Relaxed surfaces of Sc6SbO12 (R-3)

Miller indices refer to the conventional cell with roughly a = 9.4 Å, c = 8.8 Å. A slab's termination, or an adsorbate's site, needn't be the most stable one. Unless it was free, the lattice is the bulk crystal's, which may come from another functional.

A (0001) slab with C added as an adsorbate (1 C, 36 O, 3 Sb and 18 Sc atoms, net moment 1 μB), relaxed in RPBE with the first 35 atoms held:
58
Lattice="9.4625 0 0 4.7313 8.1948 0 0 0 22.9323" pbc="T T F"
O 1.786 0.368 6.37
O 8.251 1.363 6.37
O 4.157 6.464 6.37
O 10.577 3.927 6.684
O 7.575 5.267 6.684
O 10.236 7.196 6.684
Sc 8.581 3.525 7.107
Sc 11.582 5.669 7.107
Sc 8.225 7.196 7.107
Sb 0 0 7.267
Sc 6.166 0.877 7.542
Sc 2.407 2.416 7.542
Sc 5.62 4.902 7.542
O 3.99 1.045 7.692
O 6.563 2.934 7.692
O 3.641 4.217 7.692
O 10.072 1.589 8.397
O 5.803 6.873 8.397
O 12.514 7.928 8.397
O 8.664 3.947 9.146
O 11.175 5.53 9.146
O 8.549 6.913 9.146
O 5.899 1.14 9.629
O 2.769 2.516 9.629
O 5.526 4.539 9.629
Sc 3.886 0.733 9.941
Sc 6.884 2.999 9.941
Sc 3.423 4.463 9.941
Sb 9.463 5.463 10.216
Sc 10.308 1.998 10.491
Sc 6.039 6.464 10.491
Sc 12.041 7.928 10.491
O 1.963 0.215 10.803
O 8.295 1.592 10.803
O 3.936 6.388 10.803
O 10.29 3.997 11.311
O 7.764 5.464 11.289
O 10.255 6.973 11.311
O 4.076 1.131 12.239
O 6.399 3.143 12.193
O 3.539 4.074 12.181
O 12.41 7.966 12.647
Sc 2.275 0.164 12.845
Sc 3.725 6.08 12.809
O 5.784 6.478 12.925
O 1.077 1.752 13.009
Sc 7.885 1.836 12.99
Sb 4.778 2.672 13.322
Sc 10.653 3.828 13.275
Sc 7.504 5.286 13.255
Sc 10.385 7.511 13.347
O 8.681 3.712 13.789
O 11.329 5.717 13.839
O 8.378 6.997 13.796
O 6.193 1.238 14.089
O 11.225 3.387 16.074
C 11.116 4.286 16.829
O 11.012 5.163 17.597

A (0001) slab with O added as an adsorbate (37 O, 3 Sb and 18 Sc atoms, net moment 3 μB), relaxed in RPBE with the first 35 atoms held:
58
Lattice="9.4625 0 0 4.7313 8.1948 0 0 0 22.9323" pbc="T T F"
O 1.786 0.368 6.37
O 8.251 1.363 6.37
O 4.157 6.464 6.37
O 10.577 3.927 6.684
O 7.575 5.267 6.684
O 10.236 7.196 6.684
Sc 8.581 3.525 7.107
Sc 11.582 5.669 7.107
Sc 8.225 7.196 7.107
Sb 0 0 7.267
Sc 6.166 0.877 7.542
Sc 2.407 2.416 7.542
Sc 5.62 4.902 7.542
O 3.99 1.045 7.692
O 6.563 2.934 7.692
O 3.641 4.217 7.692
O 10.072 1.589 8.397
O 5.803 6.873 8.397
O 12.514 7.928 8.397
O 8.664 3.947 9.146
O 11.175 5.53 9.146
O 8.549 6.913 9.146
O 5.899 1.14 9.629
O 2.769 2.516 9.629
O 5.526 4.539 9.629
Sc 3.886 0.733 9.941
Sc 6.884 2.999 9.941
Sc 3.423 4.463 9.941
Sb 9.463 5.463 10.216
Sc 10.308 1.998 10.491
Sc 6.039 6.464 10.491
Sc 12.041 7.928 10.491
O 1.963 0.215 10.803
O 8.295 1.592 10.803
O 3.936 6.388 10.803
O 10.354 3.987 11.321
O 7.755 5.402 11.29
O 10.295 6.928 11.323
O 6.366 3.045 12.015
O 4.197 1.088 12.076
O 3.56 4.125 12.09
O 5.863 6.753 12.697
O 10.112 1.608 12.762
O 12.279 7.906 12.825
Sc 2.323 0.345 12.897
Sc 7.884 1.851 12.921
Sc 4.01 6.093 12.857
Sb 4.693 2.849 13.217
Sc 10.121 7.877 13.199
Sc 10.647 3.434 13.294
Sc 7.312 5.224 13.313
O 8.331 7.038 13.734
O 8.664 3.686 13.756
O 2.908 2.326 14.027
O 5.928 1.508 14.081
O 5.297 4.569 14.055
O 11.581 5.395 14.44
O 10.832 6.26 15.032

A (0001) slab with O added as an adsorbate (37 O, 3 Sb and 18 Sc atoms, net moment 1 μB), relaxed in RPBE with the first 35 atoms held:
58
Lattice="9.4625 0 0 4.7313 8.1948 0 0 0 22.9323" pbc="T T F"
O 1.786 0.368 6.37
O 8.251 1.363 6.37
O 4.157 6.464 6.37
O 10.577 3.927 6.684
O 7.575 5.267 6.684
O 10.236 7.196 6.684
Sc 8.581 3.525 7.107
Sc 11.582 5.669 7.107
Sc 8.225 7.196 7.107
Sb 0 0 7.267
Sc 6.166 0.877 7.542
Sc 2.407 2.416 7.542
Sc 5.62 4.902 7.542
O 3.99 1.045 7.692
O 6.563 2.934 7.692
O 3.641 4.217 7.692
O 10.072 1.589 8.397
O 5.803 6.873 8.397
O 12.514 7.928 8.397
O 8.664 3.947 9.146
O 11.175 5.53 9.146
O 8.549 6.913 9.146
O 5.899 1.14 9.629
O 2.769 2.516 9.629
O 5.526 4.539 9.629
Sc 3.886 0.733 9.941
Sc 6.884 2.999 9.941
Sc 3.423 4.463 9.941
Sb 9.463 5.463 10.216
Sc 10.308 1.998 10.491
Sc 6.039 6.464 10.491
Sc 12.041 7.928 10.491
O 1.963 0.215 10.803
O 8.295 1.592 10.803
O 3.936 6.388 10.803
O 10.311 3.971 11.347
O 7.754 5.417 11.3
O 10.244 6.994 11.311
O 6.379 3.063 12.031
O 3.539 4.037 12.113
O 4.045 1.178 12.202
O 5.82 6.654 12.719
O 12.38 7.995 12.765
Sc 2.407 0.019 12.863
Sc 3.845 6.027 12.893
Sc 7.76 1.841 13.001
O 1.04 1.63 13.246
Sb 4.746 2.8 13.177
Sc 7.243 5.13 13.307
Sc 10.339 7.494 13.332
Sc 10.606 3.964 13.365
O 8.626 3.643 13.745
O 11.317 5.747 13.809
O 8.379 6.858 13.757
O 5.942 1.426 14.079
O 5.268 4.462 14.118
O 1.99 1.577 14.484
O 2.791 2.743 14.49

A (0001) slab with O added as an adsorbate (37 O, 3 Sb and 18 Sc atoms, net moment 1 μB), relaxed in RPBE with the first 35 atoms held:
58
Lattice="9.4625 0 0 4.7313 8.1948 0 0 0 22.9323" pbc="T T F"
O 1.786 0.368 6.37
O 8.251 1.363 6.37
O 4.157 6.464 6.37
O 10.577 3.927 6.684
O 7.575 5.267 6.684
O 10.236 7.196 6.684
Sc 8.581 3.525 7.107
Sc 11.582 5.669 7.107
Sc 8.225 7.196 7.107
Sb 0 0 7.267
Sc 6.166 0.877 7.542
Sc 2.407 2.416 7.542
Sc 5.62 4.902 7.542
O 3.99 1.045 7.692
O 6.563 2.934 7.692
O 3.641 4.217 7.692
O 10.072 1.589 8.397
O 5.803 6.873 8.397
O 12.514 7.928 8.397
O 8.664 3.947 9.146
O 11.175 5.53 9.146
O 8.549 6.913 9.146
O 5.899 1.14 9.629
O 2.769 2.516 9.629
O 5.526 4.539 9.629
Sc 3.886 0.733 9.941
Sc 6.884 2.999 9.941
Sc 3.423 4.463 9.941
Sb 9.463 5.463 10.216
Sc 10.308 1.998 10.491
Sc 6.039 6.464 10.491
Sc 12.041 7.928 10.491
O 1.963 0.215 10.803
O 8.295 1.592 10.803
O 3.936 6.388 10.803
O 10.346 4.013 11.321
O 7.788 5.468 11.305
O 10.253 7.017 11.297
O 3.997 1.166 12.143
O 6.46 3.186 12.124
O 3.684 4.03 12.072
Sc 2.212 0.173 12.842
O 5.823 6.552 12.827
O 12.411 7.998 12.753
O 10.334 1.7 12.889
Sc 8.009 1.852 12.929
Sc 3.771 6.058 12.879
Sb 4.789 2.695 13.091
Sc 10.682 3.793 13.343
Sc 7.501 5.301 13.287
Sc 10.362 7.495 13.315
O 11.308 5.713 13.729
O 8.704 3.728 13.797
O 8.37 7.026 13.767
O 5.99 1.407 14.023
O 3.115 2.838 14.511
O 4.828 4.392 14.467
O 3.878 3.746 15.381

A (0001) slab (36 O, 3 Sb and 18 Sc atoms, net moment 3 μB), relaxed in RPBE with the first 35 atoms held:
57
Lattice="9.4625 0 0 4.7313 8.1948 0 0 0 22.9323" pbc="T T F"
O 1.786 0.368 6.37
O 8.251 1.363 6.37
O 4.157 6.464 6.37
O 10.577 3.927 6.684
O 7.575 5.267 6.684
O 10.236 7.196 6.684
Sc 8.581 3.525 7.107
Sc 11.582 5.669 7.107
Sc 8.225 7.196 7.107
Sb 0 0 7.267
Sc 6.166 0.877 7.542
Sc 2.407 2.416 7.542
Sc 5.62 4.902 7.542
O 3.99 1.045 7.692
O 6.563 2.934 7.692
O 3.641 4.217 7.692
O 10.072 1.589 8.397
O 5.803 6.873 8.397
O 12.514 7.928 8.397
O 8.664 3.947 9.146
O 11.175 5.53 9.146
O 8.549 6.913 9.146
O 5.899 1.14 9.629
O 2.769 2.516 9.629
O 5.526 4.539 9.629
Sc 3.886 0.733 9.941
Sc 6.884 2.999 9.941
Sc 3.423 4.463 9.941
Sb 9.463 5.463 10.216
Sc 10.308 1.998 10.491
Sc 6.039 6.464 10.491
Sc 12.041 7.928 10.491
O 1.963 0.215 10.803
O 8.295 1.592 10.803
O 3.936 6.388 10.803
O 10.376 4.016 11.286
O 7.752 5.397 11.286
O 10.259 6.98 11.286
O 4.12 1.144 12.037
O 6.413 2.999 12.034
O 3.66 4.053 12.036
O 10.207 1.688 12.739
O 5.821 6.708 12.738
O 12.361 7.993 12.738
Sc 2.322 0.312 12.89
Sc 8.025 1.854 12.891
Sc 3.842 6.025 12.89
Sb 4.734 2.732 13.166
Sc 10.699 3.734 13.325
Sc 7.342 5.255 13.324
Sc 10.341 7.404 13.325
O 8.688 3.729 13.748
O 11.349 5.662 13.748
O 8.347 6.999 13.748
O 5.941 1.368 14.063
O 2.943 2.368 14.062
O 5.31 4.462 14.063

A (0001) slab with N added as an adsorbate (1 N, 36 O, 3 Sb and 18 Sc atoms), relaxed in RPBE with the first 35 atoms held:
58
Lattice="9.4625 0 0 4.7313 8.1948 0 0 0 22.9323" pbc="T T F"
O 1.786 0.368 6.37
O 8.251 1.363 6.37
O 4.157 6.464 6.37
O 10.577 3.927 6.684
O 7.575 5.267 6.684
O 10.236 7.196 6.684
Sc 8.581 3.525 7.107
Sc 11.582 5.669 7.107
Sc 8.225 7.196 7.107
Sb 0 0 7.267
Sc 6.166 0.877 7.542
Sc 2.407 2.416 7.542
Sc 5.62 4.902 7.542
O 3.99 1.045 7.692
O 6.563 2.934 7.692
O 3.641 4.217 7.692
O 10.072 1.589 8.397
O 5.803 6.873 8.397
O 12.514 7.928 8.397
O 8.664 3.947 9.146
O 11.175 5.53 9.146
O 8.549 6.913 9.146
O 5.899 1.14 9.629
O 2.769 2.516 9.629
O 5.526 4.539 9.629
Sc 3.886 0.733 9.941
Sc 6.884 2.999 9.941
Sc 3.423 4.463 9.941
Sb 9.463 5.463 10.216
Sc 10.308 1.998 10.491
Sc 6.039 6.464 10.491
Sc 12.041 7.928 10.491
O 1.963 0.215 10.803
O 8.295 1.592 10.803
O 3.936 6.388 10.803
O 10.328 3.992 11.366
O 7.756 5.449 11.366
O 10.303 6.948 11.366
O 4.178 0.99 12.232
O 6.516 3.123 12.232
O 3.5 4.081 12.232
Sc 2.187 0.475 12.861
Sc 7.957 1.657 12.861
O 10.07 1.745 12.894
Sc 4.049 6.063 12.861
O 5.939 6.796 12.894
O 12.379 7.848 12.894
Sc 10.961 3.649 13.25
Sc 7.142 5.072 13.25
Sc 10.284 7.668 13.25
Sb 4.731 2.732 13.32
O 6.014 1.381 14.114
O 2.92 2.296 14.114
O 8.963 4.227 14.117
O 5.259 4.518 14.114
O 10.783 5.649 14.117
O 8.642 6.514 14.117
N 9.463 5.463 14.737

A (0001) slab with N added as an adsorbate (1 N, 36 O, 3 Sb and 18 Sc atoms, net moment 0.8 μB), relaxed in RPBE with the first 35 atoms held:
58
Lattice="9.4625 0 0 4.7313 8.1948 0 0 0 22.9323" pbc="T T F"
O 1.786 0.368 6.37
O 8.251 1.363 6.37
O 4.157 6.464 6.37
O 10.577 3.927 6.684
O 7.575 5.267 6.684
O 10.236 7.196 6.684
Sc 8.581 3.525 7.107
Sc 11.582 5.669 7.107
Sc 8.225 7.196 7.107
Sb 0 0 7.267
Sc 6.166 0.877 7.542
Sc 2.407 2.416 7.542
Sc 5.62 4.902 7.542
O 3.99 1.045 7.692
O 6.563 2.934 7.692
O 3.641 4.217 7.692
O 10.072 1.589 8.397
O 5.803 6.873 8.397
O 12.514 7.928 8.397
O 8.664 3.947 9.146
O 11.175 5.53 9.146
O 8.549 6.913 9.146
O 5.899 1.14 9.629
O 2.769 2.516 9.629
O 5.526 4.539 9.629
Sc 3.886 0.733 9.941
Sc 6.884 2.999 9.941
Sc 3.423 4.463 9.941
Sb 9.463 5.463 10.216
Sc 10.308 1.998 10.491
Sc 6.039 6.464 10.491
Sc 12.041 7.928 10.491
O 1.963 0.215 10.803
O 8.295 1.592 10.803
O 3.936 6.388 10.803
O 10.368 4.023 11.344
O 7.789 5.473 11.332
O 10.263 6.998 11.337
O 3.99 1.164 12.204
O 6.477 3.196 12.195
O 3.679 4.023 12.332
Sc 2.203 0.158 12.843
Sc 3.759 6.143 12.846
O 12.427 8.013 12.758
Sc 8.068 1.841 12.923
O 5.794 6.537 12.905
O 10.348 1.706 12.953
Sb 4.852 2.632 13.151
Sc 10.673 3.823 13.325
Sc 7.502 5.296 13.293
Sc 10.35 7.475 13.34
O 8.725 3.745 13.805
O 11.33 5.719 13.784
O 8.362 7.027 13.787
O 6.025 1.335 14.065
O 3.326 2.793 14.86
O 5.056 4.076 14.896
N 3.968 3.723 15.53

A (0001) slab with CO added as an adsorbate (1 C, 37 O, 3 Sb and 18 Sc atoms, net moment 1 μB), relaxed in RPBE with the first 35 atoms held:
59
Lattice="9.4625 0 0 4.7313 8.1948 0 0 0 22.9323" pbc="T T F"
O 1.786 0.368 6.37
O 8.251 1.363 6.37
O 4.157 6.464 6.37
O 10.577 3.927 6.684
O 7.575 5.267 6.684
O 10.236 7.196 6.684
Sc 8.581 3.525 7.107
Sc 11.582 5.669 7.107
Sc 8.225 7.196 7.107
Sb 0 0 7.267
Sc 6.166 0.877 7.542
Sc 2.407 2.416 7.542
Sc 5.62 4.902 7.542
O 3.99 1.045 7.692
O 6.563 2.934 7.692
O 3.641 4.217 7.692
O 10.072 1.589 8.397
O 5.803 6.873 8.397
O 12.514 7.928 8.397
O 8.664 3.947 9.146
O 11.175 5.53 9.146
O 8.549 6.913 9.146
O 5.899 1.14 9.629
O 2.769 2.516 9.629
O 5.526 4.539 9.629
Sc 3.886 0.733 9.941
Sc 6.884 2.999 9.941
Sc 3.423 4.463 9.941
Sb 9.463 5.463 10.216
Sc 10.308 1.998 10.491
Sc 6.039 6.464 10.491
Sc 12.041 7.928 10.491
O 1.963 0.215 10.803
O 8.295 1.592 10.803
O 3.936 6.388 10.803
O 10.355 3.988 11.29
O 7.739 5.428 11.29
O 10.294 6.973 11.29
O 4.171 1.02 12.141
O 6.494 3.102 12.141
O 3.529 4.073 12.141
O 10.103 1.722 12.81
O 5.902 6.779 12.81
O 12.382 7.889 12.81
Sc 2.225 0.456 12.886
Sc 7.955 1.699 12.886
Sc 4.014 6.04 12.886
Sc 10.925 3.668 13.245
Sc 7.177 5.094 13.245
Sc 10.286 7.627 13.245
Sb 4.731 2.732 13.26
O 8.93 4.166 13.952
O 10.852 5.651 13.952
O 8.606 6.572 13.952
O 6.011 1.391 14.056
O 2.93 2.294 14.056
O 5.253 4.51 14.056
C 9.463 5.463 14.675
O 9.463 5.463 15.889

A (0001) slab with CO added as an adsorbate (1 C, 37 O, 3 Sb and 18 Sc atoms, net moment 1 μB), relaxed in RPBE with the first 35 atoms held:
59
Lattice="9.4625 0 0 4.7313 8.1948 0 0 0 22.9323" pbc="T T F"
O 1.786 0.368 6.37
O 8.251 1.363 6.37
O 4.157 6.464 6.37
O 10.577 3.927 6.684
O 7.575 5.267 6.684
O 10.236 7.196 6.684
Sc 8.581 3.525 7.107
Sc 11.582 5.669 7.107
Sc 8.225 7.196 7.107
Sb 0 0 7.267
Sc 6.166 0.877 7.542
Sc 2.407 2.416 7.542
Sc 5.62 4.902 7.542
O 3.99 1.045 7.692
O 6.563 2.934 7.692
O 3.641 4.217 7.692
O 10.072 1.589 8.397
O 5.803 6.873 8.397
O 12.514 7.928 8.397
O 8.664 3.947 9.146
O 11.175 5.53 9.146
O 8.549 6.913 9.146
O 5.899 1.14 9.629
O 2.769 2.516 9.629
O 5.526 4.539 9.629
Sc 3.886 0.733 9.941
Sc 6.884 2.999 9.941
Sc 3.423 4.463 9.941
Sb 9.463 5.463 10.216
Sc 10.308 1.998 10.491
Sc 6.039 6.464 10.491
Sc 12.041 7.928 10.491
O 1.963 0.215 10.803
O 8.295 1.592 10.803
O 3.936 6.388 10.803
O 10.361 4.016 11.318
O 7.784 5.465 11.31
O 10.254 7.013 11.298
O 3.982 1.176 12.14
O 6.472 3.171 12.11
O 3.709 4.042 12.122
O 12.419 7.99 12.728
Sc 2.216 0.177 12.844
Sc 3.778 6.101 12.848
O 5.814 6.574 12.816
O 10.332 1.707 12.887
Sc 8.014 1.845 12.922
Sb 4.815 2.681 13.093
Sc 10.668 3.788 13.339
Sc 7.465 5.292 13.304
Sc 10.361 7.473 13.325
O 11.335 5.698 13.724
O 8.706 3.734 13.776
O 8.366 7.013 13.756
O 6.006 1.362 13.985
O 3.284 2.852 14.605
O 5.082 4.203 14.558
C 3.977 3.826 15.303
O 3.654 4.298 16.365

A (0001) slab with H added as an adsorbate (1 H, 36 O, 3 Sb and 18 Sc atoms, net moment 2 μB), relaxed in RPBE with the first 35 atoms held:
58
Lattice="9.4625 0 0 4.7313 8.1948 0 0 0 22.9323" pbc="T T F"
O 1.786 0.368 6.37
O 8.251 1.363 6.37
O 4.157 6.464 6.37
O 10.577 3.927 6.684
O 7.575 5.267 6.684
O 10.236 7.196 6.684
Sc 8.581 3.525 7.107
Sc 11.582 5.669 7.107
Sc 8.225 7.196 7.107
Sb 0 0 7.267
Sc 6.166 0.877 7.542
Sc 2.407 2.416 7.542
Sc 5.62 4.902 7.542
O 3.99 1.045 7.692
O 6.563 2.934 7.692
O 3.641 4.217 7.692
O 10.072 1.589 8.397
O 5.803 6.873 8.397
O 12.514 7.928 8.397
O 8.664 3.947 9.146
O 11.175 5.53 9.146
O 8.549 6.913 9.146
O 5.899 1.14 9.629
O 2.769 2.516 9.629
O 5.526 4.539 9.629
Sc 3.886 0.733 9.941
Sc 6.884 2.999 9.941
Sc 3.423 4.463 9.941
Sb 9.463 5.463 10.216
Sc 10.308 1.998 10.491
Sc 6.039 6.464 10.491
Sc 12.041 7.928 10.491
O 1.963 0.215 10.803
O 8.295 1.592 10.803
O 3.936 6.388 10.803
O 10.363 4.022 11.282
O 7.754 5.419 11.288
O 10.243 7.002 11.284
O 6.449 3.025 12.006
O 4.054 1.21 12.099
O 3.618 4.03 12.084
O 5.813 6.716 12.722
O 12.374 7.987 12.731
O 10.26 1.721 12.775
Sc 2.276 0.257 12.858
Sc 8.026 1.841 12.889
Sc 3.834 6.026 12.89
Sb 4.811 2.771 13.148
Sc 10.657 3.779 13.303
Sc 7.322 5.248 13.325
Sc 10.333 7.444 13.322
O 8.684 3.74 13.748
O 11.331 5.689 13.759
O 8.334 7.01 13.76
O 5.967 1.396 14.059
O 5.356 4.466 14.08
O 3.032 2.501 14.342
H 3.261 2.575 15.284
